Relaxed structures: Fm-3m Mg2Sn(110) on Fm-3m TbN(100)

3 cells of Mg2Sn(110) on 8 of TbN(100), with [001] along [011]; the film is strained by +3.2% and −2.7% in the plane and −0.2% along its normal. The learned potential PET-MAD placed the film on the substrate, for up to three pairs of terminations. DFT then relaxed up to 6 Å on each side of the interface, with the rest of the substrate held and the rest of the film rigid, and the same atoms of each slab alone.

The interface (60 Mg, 72 N, 30 Sn and 72 Tb atoms), relaxed in r2SCAN+rVV10:
234
Lattice="6.9516 0 0 0 13.9032 0 0 0 57.6" pbc="T T F"
N 1.733 1.734 7.034
N 5.209 1.734 7.034
Tb 0 3.474 7
Tb 3.476 3.474 7
N 1.733 5.21 7.034
N 5.209 5.21 7.034
Tb 0 6.95 7
Tb 3.476 6.95 7
N 1.733 8.686 7.034
N 5.209 8.686 7.034
Tb 0 10.425 7
Tb 3.476 10.425 7
N 1.733 12.162 7.034
N 5.209 12.162 7.034
Tb 0 13.901 7
Tb 3.476 13.901 7
N 3.47 -0.001 9.357
N 6.946 -0.001 9.357
Tb 1.742 1.739 9.373
Tb 5.218 1.739 9.373
N 3.47 3.474 9.357
N 6.946 3.474 9.357
Tb 1.742 5.214 9.373
Tb 5.218 5.214 9.373
N 3.47 6.95 9.357
N 6.946 6.95 9.357
Tb 1.742 8.69 9.373
Tb 5.218 8.69 9.373
N 3.47 10.426 9.357
N 6.946 10.426 9.357
Tb 1.742 12.166 9.373
Tb 5.218 12.166 9.373
Tb 0 0 11.816
Tb 3.476 0 11.816
N 1.738 1.738 11.816
N 5.214 1.738 11.816
Tb 0 3.476 11.816
Tb 3.476 3.476 11.816
N 1.738 5.214 11.816
N 5.214 5.214 11.816
Tb 0 6.952 11.816
Tb 3.476 6.952 11.816
N 1.738 8.69 11.816
N 5.214 8.69 11.816
Tb 0 10.427 11.816
Tb 3.476 10.427 11.816
N 1.738 12.165 11.816
N 5.214 12.165 11.816
N 0 0 14.274
N 3.476 0 14.274
Tb 1.738 1.738 14.274
Tb 5.214 1.738 14.274
N 0 3.476 14.274
N 3.476 3.476 14.274
Tb 1.738 5.214 14.274
Tb 5.214 5.214 14.274
N 0 6.952 14.274
N 3.476 6.952 14.274
Tb 1.738 8.69 14.274
Tb 5.214 8.69 14.274
N 0 10.427 14.274
N 3.476 10.427 14.274
Tb 1.738 12.165 14.274
Tb 5.214 12.165 14.274
Tb 0 0 16.732
Tb 3.476 0 16.732
N 1.738 1.738 16.732
N 5.214 1.738 16.732
Tb 0 3.476 16.732
Tb 3.476 3.476 16.732
N 1.738 5.214 16.732
N 5.214 5.214 16.732
Tb 0 6.952 16.732
Tb 3.476 6.952 16.732
N 1.738 8.69 16.732
N 5.214 8.69 16.732
Tb 0 10.427 16.732
Tb 3.476 10.427 16.732
N 1.738 12.165 16.732
N 5.214 12.165 16.732
N 0 0 19.189
N 3.476 0 19.189
Tb 1.738 1.738 19.189
Tb 5.214 1.738 19.189
N 0 3.476 19.189
N 3.476 3.476 19.189
Tb 1.738 5.214 19.189
Tb 5.214 5.214 19.189
N 0 6.952 19.189
N 3.476 6.952 19.189
Tb 1.738 8.69 19.189
Tb 5.214 8.69 19.189
N 0 10.427 19.189
N 3.476 10.427 19.189
Tb 1.738 12.165 19.189
Tb 5.214 12.165 19.189
Tb 0 0 21.647
Tb 3.476 0 21.647
N 1.738 1.738 21.647
N 5.214 1.738 21.647
Tb 0 3.476 21.647
Tb 3.476 3.476 21.647
N 1.738 5.214 21.647
N 5.214 5.214 21.647
Tb 0 6.952 21.647
Tb 3.476 6.952 21.647
N 1.738 8.69 21.647
N 5.214 8.69 21.647
Tb 0 10.427 21.647
Tb 3.476 10.427 21.647
N 1.738 12.165 21.647
N 5.214 12.165 21.647
Tb 1.729 1.738 24.016
Tb 5.224 1.738 24.016
N 0 3.495 24.084
N 3.476 3.514 24.09
Tb 1.732 5.207 24.096
Tb 5.22 5.207 24.097
Tb 1.732 12.172 24.096
Tb 5.22 12.172 24.096
N 0 13.884 24.085
N 3.476 13.865 24.089
N 3.476 6.949 24.238
N 0 6.954 24.208
Tb 1.724 8.69 24.163
Tb 5.229 8.69 24.163
N 0 10.425 24.208
N 3.476 10.43 24.238
N 1.788 1.738 26.281
N 5.163 1.738 26.281
Tb 0.001 0.103 26.443
Tb 3.476 0.102 26.412
Tb 0 3.373 26.443
Tb 3.476 3.374 26.413
N 1.759 5.114 26.637
N 5.192 5.113 26.637
Tb 0.001 6.87 26.63
Tb 3.477 6.89 26.552
Tb 0.001 10.509 26.63
Tb 3.476 10.489 26.552
N 1.759 12.267 26.637
N 5.192 12.267 26.637
N 1.778 8.69 26.673
N 5.172 8.69 26.673
Mg 1.63 4.633 28.834
Mg 5.322 4.633 28.834
Mg 1.63 12.747 28.833
Mg 5.321 12.746 28.832
Mg 1.731 8.691 28.85
Mg 5.22 8.691 28.85
Sn 0 1.741 29.227
Sn 0 6.671 29.717
Sn 0 10.711 29.718
Sn 3.476 4.053 31.26
Sn 3.476 13.336 31.256
Mg 1.707 1.743 31.45
Mg 5.245 1.743 31.451
Sn 3.476 8.694 31.466
Mg 1.828 6.39 31.719
Mg 5.124 6.39 31.719
Mg 1.828 10.999 31.718
Mg 5.124 10.998 31.718
Sn 0 1.742 33.94
Mg 1.75 4.06 33.94
Mg 5.2 4.06 33.939
Sn 0 6.377 33.94
Mg 1.75 8.694 33.94
Mg 5.2 8.695 33.939
Sn 0 11.011 33.94
Mg 1.75 13.329 33.94
Mg 5.2 13.329 33.939
Mg 1.724 1.743 36.317
Mg 5.226 1.743 36.317
Sn 3.476 4.059 36.317
Mg 1.724 6.378 36.317
Mg 5.226 6.377 36.317
Sn 3.476 8.694 36.317
Mg 1.724 11.012 36.317
Mg 5.226 11.011 36.317
Sn 3.476 13.328 36.317
Sn 0 1.742 38.695
Mg 1.75 4.06 38.695
Mg 5.2 4.06 38.695
Sn 0 6.377 38.695
Mg 1.75 8.694 38.695
Mg 5.2 8.695 38.695
Sn 0 11.011 38.695
Mg 1.75 13.329 38.695
Mg 5.2 13.329 38.695
Mg 1.724 1.743 41.072
Mg 5.226 1.743 41.072
Sn 3.476 4.059 41.072
Mg 1.724 6.378 41.072
Mg 5.226 6.377 41.072
Sn 3.476 8.694 41.072
Mg 1.724 11.012 41.072
Mg 5.226 11.011 41.072
Sn 3.476 13.328 41.072
Sn 0 1.742 43.45
Mg 5.2 4.06 43.45
Sn 0 6.377 43.45
Mg 5.2 8.695 43.45
Sn 0 11.011 43.45
Mg 5.2 13.329 43.45
Mg 1.75 4.06 43.45
Mg 1.75 8.694 43.45
Mg 1.75 13.329 43.45
Mg 1.724 1.743 45.827
Mg 5.226 1.743 45.828
Sn 3.476 4.059 45.827
Mg 1.724 6.378 45.827
Mg 5.226 6.377 45.828
Sn 3.476 8.694 45.827
Mg 1.724 11.012 45.827
Mg 5.226 11.011 45.828
Sn 3.476 13.328 45.827
Sn 6.95 1.742 48.23
Mg 1.797 4.059 48.23
Mg 5.152 4.059 48.233
Sn 6.95 6.377 48.23
Mg 1.797 8.694 48.23
Mg 5.152 8.694 48.233
Sn 6.95 11.011 48.23
Mg 1.797 13.328 48.23
Mg 5.152 13.328 48.233
Mg 1.885 1.739 50.418
Mg 5.057 1.739 50.413
Mg 1.885 6.373 50.418
Mg 5.057 6.373 50.413
Mg 1.885 11.008 50.418
Mg 5.057 11.008 50.413
Sn 3.471 4.055 50.684
Sn 3.471 8.689 50.684
Sn 3.471 13.323 50.684

The strained slab of Fm-3m Mg2Sn(110) alone (60 Mg and 30 Sn atoms), relaxed in r2SCAN+rVV10:
90
Lattice="6.9516 0 0 0 13.9032 0 0 0 35.84" pbc="T T F"
Sn 0.002 1.743 7.122
Sn 0.001 6.378 7.122
Sn 0.001 11.012 7.122
Mg 1.566 4.061 7.38
Mg 5.388 4.061 7.379
Mg 1.566 8.695 7.38
Mg 5.388 8.695 7.379
Mg 1.566 13.329 7.38
Mg 5.388 13.33 7.379
Sn 3.478 4.062 9.543
Sn 3.478 8.697 9.543
Sn 3.478 13.331 9.542
Mg 1.681 1.744 9.572
Mg 5.276 1.745 9.572
Mg 1.681 6.379 9.572
Mg 5.276 6.379 9.573
Mg 1.681 11.014 9.572
Mg 5.276 11.014 9.573
Sn 0.004 1.746 11.976
Mg 1.753 4.063 11.976
Mg 5.203 4.064 11.975
Sn 0.004 6.38 11.976
Mg 1.753 8.697 11.976
Mg 5.203 8.698 11.975
Sn 0.004 11.014 11.976
Mg 1.753 13.332 11.976
Mg 5.203 13.332 11.975
Mg 1.728 1.746 14.353
Mg 5.229 1.746 14.353
Sn 3.479 4.063 14.353
Mg 1.728 6.381 14.353
Mg 5.229 6.38 14.353
Sn 3.479 8.697 14.353
Mg 1.728 11.015 14.353
Mg 5.229 11.015 14.353
Sn 3.479 13.332 14.353
Sn 0.004 1.746 16.731
Mg 1.753 4.063 16.731
Mg 5.203 4.064 16.731
Sn 0.004 6.38 16.731
Mg 1.753 8.697 16.731
Mg 5.203 8.698 16.731
Sn 0.004 11.014 16.731
Mg 1.753 13.332 16.731
Mg 5.203 13.332 16.731
Mg 1.728 1.746 19.108
Mg 5.229 1.746 19.108
Sn 3.479 4.063 19.108
Mg 1.728 6.381 19.108
Mg 5.229 6.38 19.108
Sn 3.479 8.697 19.108
Mg 1.728 11.015 19.108
Mg 5.229 11.015 19.108
Sn 3.479 13.332 19.108
Sn 0.004 1.746 21.486
Mg 1.753 4.063 21.486
Mg 5.203 4.064 21.486
Sn 0.004 6.38 21.486
Mg 1.753 8.697 21.486
Mg 5.203 8.698 21.486
Sn 0.004 11.014 21.486
Mg 1.753 13.332 21.486
Mg 5.203 13.332 21.486
Mg 1.728 1.746 23.863
Mg 5.229 1.746 23.864
Sn 3.479 4.063 23.863
Mg 1.728 6.381 23.863
Mg 5.229 6.38 23.864
Sn 3.479 8.697 23.863
Mg 1.728 11.015 23.863
Mg 5.229 11.015 23.864
Sn 3.479 13.332 23.863
Sn 0.001 1.745 26.267
Mg 1.8 4.062 26.267
Mg 5.155 4.062 26.269
Sn 0.001 6.38 26.267
Mg 1.8 8.697 26.267
Mg 5.155 8.697 26.269
Sn 0.001 11.014 26.267
Mg 1.8 13.331 26.267
Mg 5.155 13.331 26.269
Mg 5.06 1.742 28.449
Mg 5.06 6.377 28.449
Mg 5.06 11.011 28.449
Mg 1.888 1.742 28.454
Mg 1.888 6.377 28.454
Mg 1.888 11.011 28.454
Sn 3.474 4.058 28.72
Sn 3.474 8.692 28.72
Sn 3.474 13.327 28.72
